K4Be4AsP3 (Imm2)

This crystal was built from NaBeP (P63/mmc; itself a constructed crystal) by replacing 25% of the P by As in an ordered pattern, then replacing Na by K.

How was it computed?
Our DFT code relaxed the cell in HSE06, with our DFT code's soft PAW datasets, plane waves to 420 eV, Gaussian smearing of 0.02 eV. A copy was also relaxed with r2SCAN (our DFT code) and the machine-learned potential PET-MAD-S 1.6.

Computing times, on virtual CPUs of a shared AMD EPYC server
Method | k-points | One run
HSE06 (our DFT code) | 7×7×7 | 74 s on 8 CPUs
r2SCAN (our DFT code) | 7×7×7 | 2.5 min on 1 CPU
MS2 (GPAW) | 7×7×7 | not given
HSE12 (our DFT code) | 4×4×4 | 73 s on 2 CPUs
PET-MAD-S 1.6 | n/a | under 1 s on 1 CPU
One run is the wall time to compute the 12-atom cell from scratch, at fixed geometry with those k-points, plus any analysis of its bands, orbitals and charges, which differs between methods. Semilocal runs correct the energies, forces and stresses of HSE12 (our DFT code) for a coarse k-mesh, and a single run's time leaves them out.

The formation energy's elemental references include orthorhombic P.

Where are the atoms?
{"space_group": "Imm2 (No. 44)", "abc_angstrom": [3.767, 20.738, 6.525], "angles": [90, 90, 90], "sites": [["Be", "4d", 0, 0.2499, 0.6666], ["Be", "2a", 0, 0, 0.3254], ["Be", "2b", 0, 0.5, 0.3415], ["K", "4d", 0, 0.1258, 0.0012], ["K", "4d", 0, 0.3742, 0.9987], ["As", "2a", 0, 0, 0.6665], ["P", "2b", 0.5, 0, 0.1669], ["P", "4d", 0, 0.2501, 0.3333]]}

What is known of its stability?
At 0 K, HSE06 finds no imaginary vibration at the zone centre.

What does the calculation predict?
Property | Method and value
Band gap (eV) | HSE06 gives 1.63, r2SCAN gives 1.23
Formation energy (eV/atom) | HSE06 gives −0.492, r2SCAN gives −0.552, PET-MAD-S 1.6 gives −0.560
Volume per atom (Å³) | HSE06 gives 21.24, r2SCAN gives 21.25, PET-MAD-S 1.6 gives 21.20
Bulk modulus (GPa) | PET-MAD-S 1.6 gives 48

In HSE06 the gap is nearly direct. SOGGA11 in the program VASP disagrees on the volume per atom, giving 22.99 Å³. LDA in the program VASP disagrees on the band gap, giving 0.76 eV.